Relaxed structures: amorphous Ge38Sb16Te34Se12

A learned potential made each cell by melting and quenching, and DFT then relaxed it at 0 K.

A cell of the glass, with its volume free (38 Ge, 16 Sb, 12 Se and 34 Te atoms), relaxed in r2SCAN+rVV10:
100
Lattice="14.45 0 0 0 14.45 0 0 0 14.45" pbc="T T T"
Ge 3.334 3.376 0.176
Se 5.794 3.553 0.199
Sb 10.458 5.424 0.467
Ge 4.041 7.176 0.511
Te 12.765 14.397 0.469
Sb 7.313 10.85 0.746
Ge 9.861 2.837 1.14
Te 7.913 6.535 1.15
Sb 4.467 11.256 1.242
Sb 6.632 0.894 1.458
Te 2.768 1.179 1.512
Sb 11.778 11.342 1.73
Te 2.611 5.343 1.794
Ge 13.496 7.493 1.796
Ge 11.873 1.739 2.107
Ge 13.757 3.311 2.382
Ge 6.182 4.672 2.458
Te 4.904 8.397 2.785
Te 11.142 8.771 2.77
Sb 7.694 8.875 2.903
Se 0.704 9.052 2.885
Sb 7.533 12.856 2.852
Te 8.14 2.801 3.164
Se 1.051 12.925 3.227
Ge 13.921 11.137 3.357
Ge 10.125 12.718 3.423
Ge 13.241 5.49 3.465
Sb 1.58 2.593 3.638
Te 11.29 0.452 4.293
Te 10.85 5.27 4.494
Te 4.429 13.35 4.607
Sb 0.448 0.264 5.067
Se 0.204 5.199 5.424
Te 5.102 2.621 5.502
Te 7.257 6.037 5.495
Ge 11.22 9.245 5.456
Te 2.784 10.404 5.472
Ge 4.796 8.504 5.594
Ge 9.941 11.411 5.571
Sb 6.666 0.206 5.745
Se 13.299 10.656 5.721
Se 3.38 6.473 5.831
Sb 0.658 8.594 5.856
Te 7.377 10.956 5.978
Sb 2.888 0.238 6.64
Ge 11.55 6.843 6.61
Sb 13.572 3.247 6.961
Te 9.57 2.244 7.235
Ge 5.247 5.96 7.236
Ge 9.026 7.042 7.155
Te 10.74 13.049 7.471
Ge 5.479 3.553 7.909
Ge 7.823 9.102 7.874
Te 1.212 12.895 8.127
Te 1.734 3.242 8.191
Ge 2.972 10.852 8.219
Te 5.851 13.863 8.359
Ge 7.883 3.693 8.517
Te 5.425 8.275 8.603
Te 0.782 9.14 8.783
Te 12.163 4.77 8.857
Ge 1.977 6.682 8.961
Ge 8.81 0.267 9.084
Se 12.963 0.92 9.1
Ge 12.527 11.731 9.058
Se 8.497 5.9 9.213
Se 11.296 9.428 9.36
Ge 5.228 1.67 9.632
Ge 8.948 9.608 10.031
Ge 14.364 5.623 10.076
Ge 10.999 0.597 10.513
Te 7.484 2.471 10.809
Ge 1.034 3.472 10.8
Sb 0.285 0.895 11.019
Te 8.165 11.873 11.029
Sb 4.726 5.207 11.197
Te 3.951 11.378 11.233
Ge 3.599 0.834 11.406
Te 2.745 7.247 11.518
Sb 1.143 11.68 11.522
Ge 12.575 9.456 11.593
Te 12.048 12.734 11.63
Se 11.154 2.433 12.122
Ge 3.186 3.251 12.089
Te 13.041 6.782 12.057
Ge 8.827 8.118 12.061
Te 9.484 5.512 12.234
Te 6.366 8.717 12.76
Se 5.483 0.227 12.977
Ge 13.21 1.739 13.075
Ge 9.8 11.888 13.203
Se 10.581 9.378 13.27
Ge 4.165 12.771 13.505
Ge 5.896 6.1 13.552
Ge 0.779 7.086 13.669
Te 1.613 13.503 13.694
Ge 3.607 9.421 13.76
Te 0.884 9.829 13.848
Te 8.747 1.087 14.034
Te 14.168 3.85 14.294

A cell of the glass, with its volume free (38 Ge, 16 Sb, 12 Se and 34 Te atoms), relaxed in r2SCAN+rVV10:
100
Lattice="14.4485 0 0 0 14.4485 0 0 0 14.4485" pbc="T T T"
Sb 2.148 3.917 0.332
Ge 6.981 10.341 0.623
Te 13.083 5.983 0.73
Te 2.471 7.481 0.785
Ge 9.428 10.451 0.793
Ge 6.453 12.754 0.788
Ge 6.257 2.292 0.868
Ge 8.719 13.917 0.951
Se 5.721 4.655 1.125
Te 3.871 1.134 1.339
Te 3.019 11.659 1.611
Se 9.974 8.314 1.72
Sb 10.886 12.509 1.732
Te 13.578 9.978 1.775
Ge 3.708 9.2 2.335
Ge 8.03 1.37 2.402
Se 9.264 5.165 2.358
Ge 0.281 7.526 2.402
Se 0.611 0.151 2.542
Sb 6.323 8.784 2.67
Ge 11.595 5.173 2.76
Se 0.974 4.029 2.933
Ge 5.064 13.038 3.01
Te 11.961 2.64 3.363
Ge 9.324 3.098 3.641
Sb 2.395 1.678 3.791
Ge 11.144 9.304 3.754
Sb 1.226 12.371 3.772
Ge 2.091 6.026 3.898
Te 8.669 11.888 4.192
Te 6.453 0.773 4.499
Te 4.624 5.22 4.637
Sb 5.999 10.868 4.567
Te 12.225 6.881 4.659
Te 2.817 9.199 4.844
Sb 11.731 14.112 4.917
Te 3.206 13.603 5.335
Te 9.154 8.913 5.749
Ge 7.915 3.353 5.791
Te 12.424 11.497 5.955
Sb 4.848 7.536 6.121
Se 0.975 5.714 6.228
Se 8.07 5.731 6.162
Te 14.005 0.674 6.448
Sb 7.618 13.38 6.417
Ge 10.196 6.678 6.726
Ge 9.983 0.133 6.911
Se 11.724 3.882 7.03
Ge 9.692 2.531 7.341
Te 3.104 2.806 7.307
Ge 13.938 7.616 7.311
Ge 1.775 10.882 7.334
Ge 5.823 2.913 7.615
Ge 2.683 6.766 7.56
Sb 9.947 10.626 7.925
Ge 13.153 13.123 7.909
Te 4.343 11.488 8.159
Ge 1.956 0.548 8.336
Ge 13.827 3.408 8.345
Se 1.507 8.638 8.637
Ge 10.82 5.41 8.954
Te 6.328 0.693 9.063
Se 11.919 9.287 9.064
Ge 3.161 4.999 9.24
Te 10.873 13.584 9.212
Te 7.987 8.771 9.297
Ge 4.004 13.88 9.295
Te 5.823 5.089 9.392
Te 13.515 6.007 9.494
Te 0.574 12.233 9.518
Te 9.173 3.041 9.817
Te 12.94 1.858 10.522
Ge 1.123 1.42 10.564
Sb 5.104 10.052 10.67
Ge 1.837 3.76 10.985
Sb 12.624 10.987 10.971
Te 7.051 12.064 11.126
Te 3.261 6.973 11.518
Ge 3.66 13.387 11.74
Ge 8.673 8.518 11.809
Ge 5.221 5.215 12.048
Se 3.15 11.078 12.078
Te 10.46 6.613 12.157
Te 14.221 9.168 12.346
Te 3.91 2.938 12.353
Ge 8.815 4.484 12.357
Se 1.674 0.064 12.524
Ge 12.807 3.74 12.573
Sb 0.956 5.695 12.619
Sb 6.887 1.588 12.69
Te 10.099 10.582 12.664
Ge 5.833 13.565 12.949
Sb 9.481 0.437 12.997
Sb 6.396 8.449 13.245
Ge 7.033 5.737 13.829
Te 10.488 2.947 13.928
Te 12.538 13.072 13.886
Ge 0.264 11.335 14.118
Te 14.311 2.29 14.257
Ge 12.062 8.469 14.297

A cell of the glass, with its volume free (38 Ge, 16 Sb, 12 Se and 34 Te atoms), relaxed in r2SCAN+rVV10:
100
Lattice="14.3501 0 0 0 14.3501 0 0 0 14.3501" pbc="T T T"
Ge 5.595 10.827 0.021
Te 10.019 8.913 0.126
Ge 0.564 3.301 0.199
Te 7.627 13.693 0.182
Te 3.586 8.879 0.626
Ge 5.495 4.881 0.73
Se 11.131 12.343 0.661
Sb 2.184 1.257 0.868
Se 7.254 6.451 1.132
Sb 9.617 3.157 1.401
Te 0.569 11.866 1.648
Te 6.045 2.516 1.733
Sb 12.802 6.122 1.835
Se 7.29 10.244 1.82
Ge 11.796 1.686 1.873
Te 3.3 5.487 1.928
Ge 13.494 3.546 2.18
Te 4.467 12.813 2.16
Ge 3.54 2.791 2.8
Ge 2.56 9.994 2.991
Sb 10.494 12.071 3.12
Sb 0.659 14.328 3.125
Te 10.666 6.836 3.54
Ge 5.827 10.963 3.549
Te 0.777 7.87 3.721
Ge 6.646 0.183 3.835
Te 12.869 10.53 3.825
Ge 9.529 4.302 4.042
Ge 7.541 7.915 4.043
Sb 11.422 0.267 4.108
Ge 3.049 13.646 4.196
Te 0.758 3.22 4.289
Te 6.997 5.178 4.259
Te 4.848 8.654 4.556
Te 8.945 1.513 4.977
Te 4.51 1.158 5.318
Ge 10.831 9.179 5.258
Te 7.191 12.27 5.432
Te 12.655 3.505 5.695
Te 2.944 11.541 5.77
Te 3.879 5.623 5.978
Sb 1.095 6.185 5.981
Ge 13.697 10.948 6.458
Sb 0.742 13.436 6.511
Se 9.85 4.873 6.68
Te 8.121 8.421 6.788
Ge 7.385 5.481 6.967
Te 11.119 11.65 7.019
Sb 12.893 1.066 7.106
Te 12.211 7.785 7.108
Te 6.665 2.809 7.413
Ge 5.568 8.999 7.429
Ge 5.45 11.713 7.501
Te 1.919 8.359 7.782
Sb 10.141 0.635 7.937
Te 1.819 3.202 8.099
Ge 4.173 6.883 8.381
Ge 11.282 9.626 8.676
Sb 9.813 3.354 8.869
Se 7.853 11.468 8.888
Sb 4.341 13.982 8.944
Ge 13.935 2.286 9.232
Te 1.633 13.154 9.233
Se 7.472 0.442 9.626
Se 12.273 4.012 9.571
Ge 3.404 4.67 9.637
Ge 5.784 3.728 9.691
Ge 7.202 9.174 9.698
Se 7.035 5.835 9.92
Te 13.54 10.435 9.869
Ge 0.829 8.3 10.208
Te 11.747 14 10.191
Ge 9.615 9.027 10.399
Te 10.732 6.734 10.738
Ge 7.348 12.734 10.839
Te 0.121 5.986 10.998
Se 2.719 9.427 11.079
Ge 6.7 1.999 11.344
Ge 0.26 1.176 11.391
Sb 4.788 12.568 11.463
Ge 8.615 5.548 11.821
Se 2.667 1.772 11.904
Ge 3.039 4.223 12.074
Te 9.117 2.692 12.274
Te 6.214 9.009 12.335
Ge 10.449 0.305 12.393
Ge 10.237 10.452 12.384
Ge 12.727 11.076 12.382
Ge 9.042 12.644 12.602
Se 5.325 4.696 12.744
Ge 13.951 13.412 12.797
Se 13.319 2.658 12.868
Sb 5.359 0.483 13.226
Ge 1.902 10.074 13.276
Ge 8.069 7.428 13.409
Sb 1.52 5.718 13.704
Te 13.841 9.077 13.685
Sb 2.044 12.777 13.693
Ge 12.152 0.172 14.235
Te 11.029 5.057 14.268

A cell of the glass, with its volume free (38 Ge, 16 Sb, 12 Se and 34 Te atoms), relaxed in r2SCAN+rVV10:
100
Lattice="14.4002 0 0 0 14.4002 0 0 0 14.4002" pbc="T T T"
Se 9.108 4.444 0.281
Ge 5.328 10.021 0.447
Ge 5.902 0.15 0.521
Te 9.104 8.29 0.544
Sb 1.409 8.4 0.743
Ge 11.811 1.615 0.786
Sb 1.171 1.814 0.817
Sb 4.625 3.629 0.899
Ge 13.838 5.149 0.877
Te 2.993 14.083 1.229
Te 5.642 6.231 1.504
Ge 7.591 10.516 1.667
Ge 10.044 0.351 1.897
Te 12.311 7.245 1.858
Se 6.371 2.094 2.024
Ge 3.505 9.402 2.025
Te 11.037 12.349 2.236
Te 12.625 3.367 2.516
Te 14.396 11.337 2.527
Ge 8.011 6.817 2.687
Te 6.142 12.863 2.711
Te 1.814 5.545 3.039
Ge 2.387 11.105 3.563
Te 0.312 0.547 3.743
Ge 9.282 10.665 3.656
Sb 8.892 1.854 3.785
Sb 4.038 7.461 3.836
Ge 14.19 7.542 3.888
Ge 2.733 13.675 3.877
Sb 10.668 5.985 4.002
Te 6.805 8.923 3.981
Se 3.808 2.8 4.47
Ge 7.543 14.087 4.601
Ge 13.514 12.731 4.7
Ge 10.305 8.616 4.821
Ge 1.815 3.983 5.178
Te 2.088 9.158 5.434
Te 12.631 9.684 5.373
Ge 14.009 2.705 5.522
Sb 6.352 4.365 5.47
Ge 9.014 12.296 5.554
Te 13.031 5.801 5.747
Ge 3.529 0.758 5.761
Te 10.893 1.505 5.79
Se 4.789 11.439 6.044
Ge 11.288 13.348 5.957
Ge 5.903 0.487 6.265
Te 8.88 5.414 6.614
Te 0.757 12.518 6.81
Ge 9.272 8.008 7.065
Se 6.863 2.475 7.196
Te 4.978 6.186 7.172
Ge 2.551 5.177 7.265
Ge 13.333 8.28 7.552
Ge 2.931 10.851 7.554
Ge 5.918 12.86 7.651
Se 0.221 1.97 7.825
Ge 8.078 11.734 7.821
Ge 2.091 0.345 7.979
Ge 1.2 7.152 8.036
Se 10.871 10.812 8.287
Sb 7.306 9.217 8.471
Sb 12.034 13.184 8.556
Te 11.17 7.257 8.813
Se 4.06 2.003 9.425
Te 13.975 10.145 9.61
Te 11.802 2.05 9.671
Sb 2.27 3.995 9.72
Te 3.017 8.416 9.705
Te 4.286 12.623 9.657
Sb 9.357 13.097 9.748
Te 14.141 5.827 9.827
Te 7.744 0.942 10.519
Ge 11.309 9.653 10.525
Se 8.937 4.729 10.688
Ge 8.772 9.119 10.792
Te 1.008 13.838 10.76
Sb 4.004 6.062 11.114
Ge 9.743 2.504 11.195
Ge 5.091 10.385 11.383
Sb 0.426 8.15 11.48
Sb 3.469 0.578 11.578
Sb 14.066 2.042 11.606
Te 7.655 11.325 11.755
Te 11.438 11.962 12.333
Te 12.098 8.022 12.613
Te 5.729 3.639 12.677
Ge 7.808 7.692 12.73
Te 12.649 4.466 12.835
Ge 7.869 5.171 12.772
Se 2.309 2.674 12.959
Se 5.499 8.289 13.108
Te 2.186 6.142 13.406
Se 4.355 11.66 13.404
Ge 10.601 2.975 13.523
Te 0.831 10.599 13.48
Sb 13.613 0.189 13.816
Te 8.679 0.06 14.078
Ge 12.578 10.206 14.141
Ge 9.301 11.816 14.15

A cell of the glass, with its volume free (38 Ge, 16 Sb, 12 Se and 34 Te atoms), relaxed in r2SCAN+rVV10:
100
Lattice="14.5021 0 0 0 14.5021 0 0 0 14.5021" pbc="T T T"
Te 13.745 6.494 0.122
Sb 6.647 11.407 0.122
Ge 12.825 10.345 0.251
Ge 0.391 8.883 0.429
Sb 7.429 7.258 0.933
Se 2.365 4.112 1.009
Sb 10.638 4.166 1.027
Te 4.056 0.309 1.393
Te 0.918 12.742 1.43
Ge 1.786 1.745 1.581
Ge 4.773 4.335 1.569
Ge 6.012 2.103 1.857
Sb 11.517 6.82 1.993
Ge 11.498 14.421 2.119
Te 9.783 11.335 2.249
Te 12.92 2.272 2.358
Te 6.008 9.11 2.53
Se 0.827 9.015 2.832
Sb 12.383 10.341 2.9
Sb 2.538 11.033 2.931
Ge 13.284 12.862 2.995
Ge 1.781 5.486 3.149
Te 8.847 4.214 3.274
Ge 8.024 1.248 3.462
Ge 0.715 1.08 3.818
Te 6.789 13.022 3.768
Te 4.536 5.576 3.909
Te 12.965 5.722 4.121
Se 9.738 8.192 4.396
Ge 11.3 3.455 4.48
Ge 9.207 12.463 4.551
Ge 7.569 9.356 4.822
Te 10.445 0.317 4.959
Ge 4.072 3.046 4.973
Te 1.27 3.474 4.965
Te 3.142 14.393 5.02
Se 13.913 13.15 5.27
Sb 1.75 11.979 5.607
Te 6.855 1.921 5.79
Te 1.971 6.798 6.301
Te 4.846 10.773 6.267
Ge 5.64 13.525 6.337
Te 6.203 7.443 6.406
Ge 10.133 7.5 6.657
Ge 12.556 6.62 6.832
Sb 8.307 5.55 7.049
Te 13.671 9.549 6.964
Ge 9.63 11.71 6.993
Ge 9.066 1.202 7.256
Te 11.252 4.054 7.411
Sb 13.652 2.5 7.522
Ge 3.874 3.423 7.472
Se 11.557 12.925 7.819
Ge 1.468 8.718 7.967
Ge 9.302 9.458 8.037
Sb 2.441 1.185 8.053
Te 7.872 13.267 8.111
Ge 2.566 5.319 8.365
Ge 3.339 10.347 8.377
Ge 6.981 8.629 8.647
Se 5.936 3.501 8.675
Se 0.608 12.981 8.686
Ge 0.279 4.471 9.082
Te 4.427 13.97 9.107
Sb 13.132 11.328 9.173
Te 8.126 6.463 9.739
Te 12.994 6.294 9.812
Te 12.927 1.228 10.016
Ge 2.543 12.118 9.993
Ge 4.128 6.388 10.058
Se 10.544 9.536 10.101
Ge 0.717 7.689 10.165
Sb 4.792 8.999 10.194
Te 8.599 2.097 10.327
Ge 2.353 1.737 10.723
Ge 5.94 4.746 10.816
Ge 0.256 2.904 10.979
Sb 9.808 14.182 11.213
Sb 11.015 3.292 11.308
Te 0.421 9.869 11.609
Te 7.486 12.619 11.93
Ge 5.964 1.012 11.982
Te 2.178 6.295 11.974
Te 4.059 2.981 12.24
Ge 9.673 10.595 12.265
Te 1.726 14.167 12.319
Ge 11.851 7.321 12.591
Te 12.535 12.233 12.93
Te 9.729 5.625 13.06
Se 14.118 3.349 13.205
Te 7.274 9.04 13.154
Sb 2.562 8.884 13.278
Ge 4.255 14.101 13.313
Sb 10.575 1.378 13.418
Se 4.256 11.661 13.55
Ge 0.321 1.185 14.102
Te 7.304 2.029 14.107
Se 10.877 9.021 14.174
Ge 12.63 14.479 14.354
Se 5.271 6.097 14.463
